Relaxed structures: NiAl(110) on SrHfO3(001) (orthorhombic perovskite structure)

The metal film is strained to fit the substrate, and the learned potential PET-MAD placed it. DFT then relaxed the substrate's upper half and the film's two nearest planes, with the rest of the film rigid.

The substrate's slab alone (8 Hf, 24 O and 8 Sr atoms), relaxed in r2SCAN+rVV10:
40
Lattice="5.781 0 0 0 8.1393 0 0 0 29.6999" pbc="T T F"
O 3.882 4.115 5.5
O 3.882 8.093 5.5
O 0.201 2.034 6.038
Sr 2.749 2.035 6.189
Sr 2.731 6.104 6.349
Hf 5.54 0.048 6.476
Hf 5.539 4.021 6.476
O 0.145 6.104 6.472
O 1.655 0.17 7.608
O 1.655 3.899 7.608
O 4.643 0.25 8.194
O 4.643 3.819 8.194
O 3.046 6.104 8.876
Sr 0.161 2.034 9.342
Hf 2.835 4.086 9.261
Sr 5.63 6.104 9.323
Hf 2.835 8.123 9.261
O 2.79 2.035 9.633
O 1.257 4.371 10.546
O 1.257 7.838 10.546
O 4.138 4.354 10.942
O 4.138 7.855 10.942
O 5.692 2.035 11.835
Sr 3.054 2.035 12.122
Sr 2.739 6.104 12.148
Hf 5.729 4.083 12.213
Hf 5.729 8.126 12.213
O 0.154 6.104 12.589
O 1.761 0.246 13.274
O 1.761 3.824 13.274
O 4.559 0.173 13.871
O 4.559 3.896 13.871
Hf 2.656 0.048 14.993
Hf 2.656 4.021 14.993
O 3.042 6.104 14.993
Sr 5.629 6.104 15.121
Sr 5.644 2.035 15.298
O 3.095 2.035 15.433
O 1.001 4.117 15.973
O 1.001 8.092 15.972

The strained film alone (16 Al and 16 Ni atoms), relaxed in r2SCAN+rVV10:
32
Lattice="5.781 0 0 0 8.1393 0 0 0 29.6999" pbc="T T F"
Al 0.365 1.326 17.975
Al 3.256 1.326 17.975
Al 0.365 5.395 17.975
Al 3.256 5.395 17.975
Ni 1.81 3.36 18.153
Ni 4.701 3.36 18.153
Ni 1.81 7.43 18.153
Ni 4.701 7.43 18.153
Al 0.365 3.36 20.045
Al 3.256 3.36 20.045
Al 0.365 7.429 20.045
Al 3.256 7.429 20.045
Ni 1.811 1.325 20.075
Ni 4.701 1.325 20.075
Ni 1.811 5.394 20.075
Ni 4.701 5.394 20.075
Al 0.366 1.325 22.049
Al 3.256 1.325 22.049
Ni 1.811 3.36 22.049
Ni 4.702 3.36 22.049
Al 0.366 5.394 22.049
Al 3.256 5.394 22.049
Ni 1.811 7.429 22.049
Ni 4.702 7.429 22.049
Ni 1.811 1.325 24.07
Ni 4.702 1.325 24.07
Al 0.366 3.36 24.07
Al 3.256 3.36 24.07
Ni 1.811 5.394 24.07
Ni 4.702 5.394 24.07
Al 0.366 7.429 24.07
Al 3.256 7.429 24.07
